Relaxed surfaces of Bi12Sc15TaS20Ca16 (R3m)

Miller indices refer to the conventional cell with roughly a = 8.1 Å, c = 80.0 Å. A slab's termination, or an adsorbate's site, needn't be the most stable one. Unless it was free, the lattice is the bulk crystal's, which may come from another functional.

A (01-18) slab (24 Bi, 32 Ca, 40 S, 30 Sc and 2 Ta atoms, net moment 3.8 μB), relaxed in r2SCAN+rVV10 with the first 64 atoms held:
128
Lattice="8.0554 0 0 0 32.5208 0 0 0 24.0804" pbc="T T F"
Bi 0 0.303 10.446
Sc 2.011 30.681 10.368
Sc 6.044 30.681 10.368
Bi 4.028 0.299 10.46
Sc 2.019 2.441 10.516
Sc 6.037 2.441 10.516
Ca 2.014 26.822 10.513
Ca 6.042 26.822 10.513
S 0 28.855 10.516
S 4.028 28.854 10.513
Bi 0 4.585 10.643
Bi 4.028 4.589 10.6
Ca 1.982 14.843 10.642
Ca 6.073 14.843 10.642
S 0 16.846 10.643
S 4.028 16.824 10.63
Ca 2.017 18.832 10.609
Ca 6.038 18.832 10.609
S 0 20.838 10.591
S 4.028 20.839 10.593
Ca 2.012 22.832 10.565
Ca 6.043 22.832 10.565
S 0 24.846 10.552
S 4.028 24.845 10.552
Sc 2.006 6.72 10.664
Sc 6.049 6.72 10.664
S 0 12.814 10.688
S 4.028 12.824 10.673
Bi 0 8.875 10.754
Bi 4.028 8.868 10.848
Sc 2.02 11.019 10.828
Sc 6.036 11.019 10.828
Sc 0 28.696 13.238
Sc 4.028 28.683 13.232
Bi 2.025 30.836 13.305
Bi 6.03 30.836 13.305
Sc 0 0.441 13.384
Sc 4.028 0.487 13.41
Ca 0 20.835 13.426
Ca 4.028 20.835 13.428
S 2.014 22.85 13.413
S 6.041 22.85 13.413
Ca 0 24.827 13.374
Ca 4.028 24.826 13.374
S 2.012 26.861 13.374
S 6.043 26.861 13.374
Bi 1.982 2.622 13.458
Bi 6.074 2.622 13.458
Sc 4.028 4.718 13.536
S 1.999 10.834 13.528
S 6.056 10.834 13.528
Ca 4.028 12.816 13.548
Ca 0 12.856 13.531
S 2.016 14.83 13.489
S 6.04 14.83 13.489
Ca 0 16.834 13.475
Ca 4.028 16.825 13.464
S 2.015 18.841 13.453
S 6.04 18.841 13.453
Sc 0 4.842 13.612
Bi 2.084 6.942 13.61
Bi 5.971 6.942 13.61
Sc 0 9.018 13.697
Ta 4.028 9.189 13.808
Bi 2.002 2.356 7.324
Bi 6.053 2.356 7.324
Bi 2.044 6.714 7.512
Bi 6.012 6.714 7.512
Bi 1.951 11.001 7.593
Bi 6.104 11.001 7.593
Sc 0 0.167 7.673
Sc 4.028 0.184 7.681
Sc 4.028 4.512 7.727
S 2.013 22.795 7.714
S 6.042 22.795 7.714
S 2.014 26.811 7.665
S 6.042 26.811 7.665
S 2.016 30.843 7.671
S 6.04 30.843 7.671
Sc 0 4.561 7.755
S 1.995 14.722 7.849
S 6.061 14.722 7.849
S 2.015 18.77 7.756
S 6.04 18.77 7.756
Ca 0 20.779 7.816
Ca 4.028 20.784 7.817
Ca 0 24.793 7.778
Ca 4.028 24.793 7.778
Ca 0 28.781 7.753
Ca 4.028 28.782 7.751
Sc 0 8.79 7.889
Ca 0 16.749 7.884
Ca 4.028 16.783 7.883
Sc 4.028 8.899 7.985
Sc 4.028 12.962 8.146
Ta 0 13.052 8.295
Sc 2.014 26.748 15.904
Sc 6.042 26.748 15.904
Ca 2.016 18.874 16.222
Ca 6.04 18.874 16.222
Ca 2.013 22.868 16.165
Ca 6.042 22.868 16.165
S 0 24.937 16.169
S 4.028 24.937 16.168
Sc 2.014 30.921 16.166
Sc 6.041 30.921 16.166
Sc 2.008 2.685 16.336
Sc 6.047 2.685 16.336
Ca 2.044 10.919 16.271
Ca 6.012 10.919 16.271
Ca 2.011 14.885 16.259
Ca 6.045 14.885 16.259
S 0 16.889 16.33
S 4.028 16.889 16.326
S 0 20.9 16.287
S 4.028 20.902 16.288
Sc 2.035 7.061 16.377
Sc 6.02 7.061 16.377
S 0 8.877 16.359
S 4.028 8.878 16.428
S 0 12.877 16.375
S 4.028 12.9 16.39
Bi 0 28.772 16.453
Bi 4.028 28.77 16.452
Bi 0 0.518 16.569
Bi 4.028 0.525 16.579
Bi 4.028 4.865 16.715
Bi 0 4.881 16.761

A (01-18) slab (24 Bi, 32 Ca, 40 S, 30 Sc and 2 Ta atoms, net moment 3.4 μB), relaxed in r2SCAN+rVV10 with the first 64 atoms held:
128
Lattice="8.0554 0 0 0 32.5208 0 0 0 24.1829" pbc="T T F"
Sc 0 28.696 10.38
Sc 4.028 28.683 10.374
Bi 2.025 30.836 10.447
Bi 6.03 30.836 10.447
Sc 0 0.441 10.527
Ca 0 24.827 10.517
Ca 4.028 24.826 10.517
S 2.012 26.861 10.517
S 6.043 26.861 10.517
Sc 4.028 0.487 10.552
Bi 1.982 2.622 10.601
Bi 6.074 2.622 10.601
S 2.016 14.83 10.631
S 6.04 14.83 10.631
Ca 0 16.834 10.617
Ca 4.028 16.825 10.606
S 2.015 18.841 10.596
S 6.04 18.841 10.596
Ca 0 20.835 10.568
Ca 4.028 20.835 10.57
S 2.014 22.85 10.555
S 6.041 22.85 10.555
Sc 4.028 4.718 10.678
S 1.999 10.834 10.67
S 6.056 10.834 10.67
Ca 4.028 12.816 10.69
Ca 0 12.856 10.673
Sc 0 4.842 10.755
Bi 2.084 6.942 10.752
Bi 5.971 6.942 10.752
Sc 0 9.018 10.84
Ta 4.028 9.189 10.951
Sc 2.016 26.69 13.232
Sc 6.039 26.69 13.232
Bi 0 28.83 13.325
Bi 4.028 28.833 13.311
Ca 2.015 18.842 13.429
Ca 6.04 18.842 13.429
S 0 20.854 13.417
S 4.028 20.855 13.417
Ca 2.014 22.832 13.378
Ca 6.042 22.832 13.378
S 0 24.863 13.377
S 4.028 24.864 13.38
Sc 2.009 30.971 13.381
Sc 6.046 30.971 13.381
Bi 0 0.598 13.465
Bi 4.028 0.595 13.508
Sc 2.021 2.73 13.529
Sc 6.034 2.73 13.529
S 0 8.833 13.538
Ca 2.046 10.852 13.506
Ca 6.01 10.852 13.506
S 0 12.833 13.495
S 4.028 12.855 13.508
Ca 2.01 14.842 13.473
Ca 6.045 14.842 13.473
S 0 16.848 13.458
S 4.028 16.847 13.455
Bi 4.028 4.884 13.619
S 4.028 8.824 13.552
Bi 0 4.877 13.713
Sc 2.008 7.028 13.692
Sc 6.047 7.028 13.692
Bi 0 0.336 7.32
Bi 4.028 0.332 7.326
Bi 0 4.657 7.532
Bi 4.028 4.668 7.493
Bi 0 8.926 7.633
Sc 2.022 2.498 7.73
Sc 6.033 2.498 7.73
Bi 4.028 8.899 7.749
S 0 20.802 7.716
S 4.028 20.802 7.717
S 0 24.813 7.668
S 4.028 24.813 7.668
S 0 28.838 7.677
S 4.028 28.837 7.675
Sc 2.012 30.685 7.675
Sc 6.044 30.685 7.675
S 0 16.788 7.758
S 4.028 16.784 7.752
Ca 2.014 18.804 7.822
Ca 6.041 18.804 7.822
Ca 2.014 22.805 7.783
Ca 6.041 22.805 7.783
Ca 2.014 26.785 7.758
Ca 6.042 26.785 7.758
Sc 1.996 6.759 7.896
Sc 6.06 6.759 7.896
S 0 12.747 7.873
S 4.028 12.749 7.886
Ca 2.01 14.806 7.883
Ca 6.045 14.806 7.883
Sc 2.036 10.937 8.176
Sc 6.02 10.937 8.176
Sc 0 24.756 15.907
Sc 4.028 24.77 15.911
Ca 0 16.876 16.231
Ca 4.028 16.876 16.227
Ca 0 20.877 16.168
Ca 4.028 20.878 16.169
S 2.015 22.948 16.173
S 6.041 22.948 16.173
Sc 4.028 28.926 16.172
Sc 0 28.978 16.188
Sc 0 0.663 16.342
Ca 0 8.871 16.322
Ca 4.028 8.913 16.294
Ca 0 12.866 16.259
Ca 4.028 12.877 16.274
S 2.012 14.887 16.33
S 6.043 14.887 16.33
S 2.014 18.904 16.289
S 6.041 18.904 16.289
Sc 4.028 0.831 16.376
Sc 4.028 5.027 16.41
Ta 0 5.276 16.357
S 2.029 6.868 16.401
S 6.026 6.868 16.401
S 2.014 10.874 16.373
S 6.042 10.874 16.373
Bi 2.003 26.792 16.454
Bi 6.052 26.792 16.454
Bi 2.05 31.086 16.576
Bi 6.005 31.086 16.576
Bi 1.911 2.965 16.75
Bi 6.144 2.965 16.75

A (01-15) slab (24 Bi, 32 Ca, 40 S, 30 Sc and 2 Ta atoms, net moment 2.1 μB), relaxed in r2SCAN+rVV10 with the first 46 atoms held:
128
Lattice="8.0554 0 0 4.0277 29.0983 0 0 0 27.8073" pbc="T T F"
Bi 8.055 1.448 11.673
Bi 4.028 1.46 11.766
Ca 4.028 13.701 11.942
Ca 8.055 13.7 11.94
Sc 6.034 28.416 12.008
Sc 10.077 28.416 12.008
S 2.015 11.75 12.359
S 6.04 11.75 12.359
Bi 4.028 26.319 12.408
Bi 8.055 26.314 12.365
Sc 6.046 24.191 12.705
Sc 10.064 24.191 12.705
Ca 4.028 9.776 12.766
Ca 8.055 9.786 12.775
Bi 4.028 22.081 13.057
Bi 8.055 22.08 13.071
S 2.016 7.825 13.183
S 6.04 7.825 13.183
Sc 6.039 19.965 13.401
Sc 10.072 19.965 13.401
Ca 4.028 5.862 13.637
Ca 8.055 5.897 13.612
S 4.028 18.203 13.905
S 8.055 18.202 13.902
S 1.999 3.914 14.007
S 6.056 3.914 14.007
Ca 6.042 16.21 14.302
Ca 10.069 16.21 14.302
Sc 8.055 2.167 14.53
Ta 4.028 2.356 14.606
S 4.028 14.28 14.729
S 8.055 14.279 14.729
Bi 2.084 0.115 14.853
Bi 5.971 0.115 14.853
Ca 2.015 12.308 15.137
Ca 6.04 12.308 15.137
Sc 8.055 27.017 15.217
Sc 4.028 27.155 15.268
S 4.028 10.358 15.555
S 8.055 10.359 15.557
Bi 6.009 24.947 15.554
Bi 10.102 24.947 15.554
Sc 4.028 22.794 15.91
Sc 8.055 22.844 15.926
Ca 2.01 8.395 15.967
Ca 6.045 8.395 15.967
S 8.055 20.677 7.754
S 1.877 6.27 7.875
S 6.179 6.27 7.875
Ca 6.1 18.913 8.105
Ca 10.011 18.913 8.105
Bi 1.963 2.788 8.187
Bi 6.093 2.788 8.187
Sc 4.028 4.928 8.343
S 4.028 17.019 8.327
S 8.055 16.954 8.403
Ta 8.055 4.899 8.568
Ca 6.038 15.059 8.837
Ca 10.073 15.059 8.837
Sc 8.055 0.708 8.906
Bi 6.077 27.747 8.92
Bi 10.034 27.747 8.92
Sc 4.028 0.839 8.965
S 4.028 13.135 9.159
S 8.055 13.13 9.159
Ca 2.013 11.203 9.633
Ca 6.042 11.203 9.633
Bi 6.001 23.542 9.624
Bi 10.11 23.542 9.624
Sc 4.028 25.73 9.59
Sc 8.055 25.654 9.569
S 4.028 9.288 10.014
S 8.055 9.305 10.037
Sc 8.055 21.45 10.068
Sc 4.028 21.428 10.29
Ca 2.002 7.42 10.362
Ca 6.054 7.42 10.362
S 6.036 19.612 10.796
S 10.075 19.612 10.796
S 4.028 5.284 10.869
S 8.055 5.291 10.936
Ca 4.028 17.602 11.107
Ca 8.055 17.596 11.139
Sc 2.003 3.528 11.26
Sc 6.052 3.528 11.26
S 6.037 15.672 11.559
S 10.074 15.672 11.559
Bi 6.061 20.71 16.254
Bi 10.05 20.71 16.254
S 4.028 6.448 16.382
S 8.055 6.43 16.377
Sc 4.028 18.638 16.584
Ca 2.042 4.491 16.746
Ca 6.013 4.491 16.746
Sc 8.055 18.593 16.665
S 6.04 16.835 17.03
S 10.07 16.835 17.03
S 4.028 2.521 17.14
S 8.055 2.519 17.101
Ca 8.055 14.729 17.429
Sc 2.039 0.712 17.624
Sc 6.016 0.712 17.624
Ca 4.028 14.73 17.565
S 1.986 12.852 17.915
S 6.07 12.852 17.915
Ca 4.028 10.913 18.272
Ca 8.055 10.898 18.269
Sc 6.008 25.59 18.364
Sc 10.103 25.59 18.364
Bi 4.028 27.81 18.421
Bi 8.055 27.761 18.357
S 2.017 8.965 18.772
S 6.039 8.965 18.772
Sc 6.142 21.428 19.028
Sc 9.968 21.428 19.028
Bi 4.028 23.494 19.003
Ca 4.028 7.034 19.082
Ca 8.055 7.026 19.069
Bi 8.055 23.589 19.071
Sc 5.748 17.433 19.473
Sc 10.363 17.433 19.473
S 2.011 5.051 19.581
S 6.044 5.051 19.581
Ca 4.028 3.164 19.741
Ca 8.055 3.156 19.734
Bi 4.028 19.605 19.736
Bi 8.055 19.174 19.815
S 4.028 15.795 20.122
